Relaxed structures from a DFT study of the etch step (*O)3Si(CH3) + HF(g) + HF(g) → (*O)2SiF(CH3) + *OH + HF(g) (HF breaking the Si-O back bond, with a second HF as the proton's relay) on amorphous SiO2 with 4.1 Si-CH3 per nm²

They can include metastable forms, forms that only their symmetry keeps from distorting, and reference structures, such as a clean host or a free molecule. Many lattices were held, and may come from another functional. Learned potentials proposed many of the starting structures, and made any amorphous part.

A slab (6 C, 1 F, 25 H, 54 O and 29 Si atoms), relaxed in r2SCAN+rVV10 with the first 34 atoms held:
115
Lattice="12.0481 0 0 -0.1842 12.0409 0 0 0 25" pbc="T T F"
H 6.495 8.504 6
H 1.397 2.37 6.221
H 5.891 4.253 6.189
H 11.44 11.547 6.235
O 0.269 11.591 6.618
O 0.771 2.226 6.933
O 8.161 3.645 7.092
H 10.633 4.226 7.212
Si 6.606 3.958 7.436
Si 6.571 8.685 7.449
Si 0.771 0.764 7.654
O 7.192 10.182 7.744
H 2.94 4.14 7.884
Si 9.444 3.98 8.027
O 5.941 2.668 8.148
O 7.549 7.546 8.092
O 5.076 8.57 8.086
O 2.237 0.405 8.21
O 6.488 5.182 8.481
O 9.145 0.083 8.704
O 11.695 0.874 8.784
O 9.067 5.368 8.81
O 3.884 10.753 8.875
O 9.703 2.679 8.951
Si 7.654 6.183 8.968
Si 7.948 10.878 9.001
Si 3.326 0.06 9.347
Si 10.2 1.178 9.301
Si 4.285 9.267 9.312
O 8.806 9.659 9.647
O 2.968 8.441 9.835
O 6.863 11.426 10.101
O 5.329 9.28 10.562
O 2.308 11.819 10.685
Si 2.941 4.279 9.353
O 2.967 5.875 9.506
Si 5.341 2.521 9.641
O 4.48 1.149 9.662
O 4.306 3.701 10.003
O 1.7 3.609 10.191
O 7.361 6.461 10.529
O 6.603 2.672 10.637
Si 2.853 7.03 10.601
O 10.264 1.043 10.902
Si 9.273 9.521 11.198
O 1.437 6.812 11.362
O 10.809 9.94 11.403
O 4.146 7.049 11.593
Si 1.26 3.285 11.73
Si 7.154 11.527 11.713
O 11.697 3.092 11.791
O 9.026 8.036 11.756
O 9.011 3.14 11.882
Si 5.003 8.402 11.921
Si 10.353 2.207 12.031
Si 7.494 2.528 11.977
Si 7.729 7.086 11.969
Si 2.052 0.308 12.135
O 8.37 10.538 12.069
O 7.77 0.956 12.159
O 2.036 1.936 12.241
O 0.352 11.851 12.324
O 6.44 7.948 12.5
O 1.656 4.559 12.687
Si 11.629 10.479 12.682
Si 1.196 6.123 12.815
O 5.984 11.167 12.78
O 4.069 9.261 12.925
O 0.645 9.308 13.022
O 8.093 5.979 13.06
O 6.668 3.116 13.241
O 2.807 11.649 13.258
O 11.731 6.195 13.403
O 10.421 1.496 13.471
O 2.019 7.111 13.84
O 10.677 10.912 13.93
H 6.517 2.481 13.953
Si 3.461 10.341 13.975
H 10.276 4.061 14.211
Si 1.286 8.516 14.289
Si 6.162 11.066 14.419
H 8.707 3.31 14.505
H 6.981 8.778 14.465
Si 10.73 0.372 14.6
Si 8.56 5.759 14.619
C 9.366 4.115 14.812
H 8.312 9.893 14.762
H 1.083 0.881 14.944
O 2.378 9.542 14.901
O 6.883 0.441 15.046
Si 11.336 6.665 14.952
O 9.732 6.876 14.99
C 7.257 9.7 14.972
O 4.638 10.852 14.952
O 0.055 8.097 15.256
H 6.392 5.157 15.538
O 9.471 0.342 15.627
C 0.187 0.805 15.565
H 6.576 6.913 15.57
C 7.1 5.968 15.73
H 9.628 3.944 15.859
H 11.865 4.427 15.907
H 7.136 9.537 16.046
H 0.048 1.767 16.067
Si 8.008 0.677 16.209
C -0.035 5.469 16.188
H 0.377 0.051 16.335
H 1.04 5.644 16.292
F 7.883 2.23 16.538
H 7.398 5.915 16.781
H 11.559 5.626 17.171
H 7.89 10.784 17.741
C 7.533 11.813 17.782
H 6.474 11.806 18.05
H 8.261 0.279 18.585
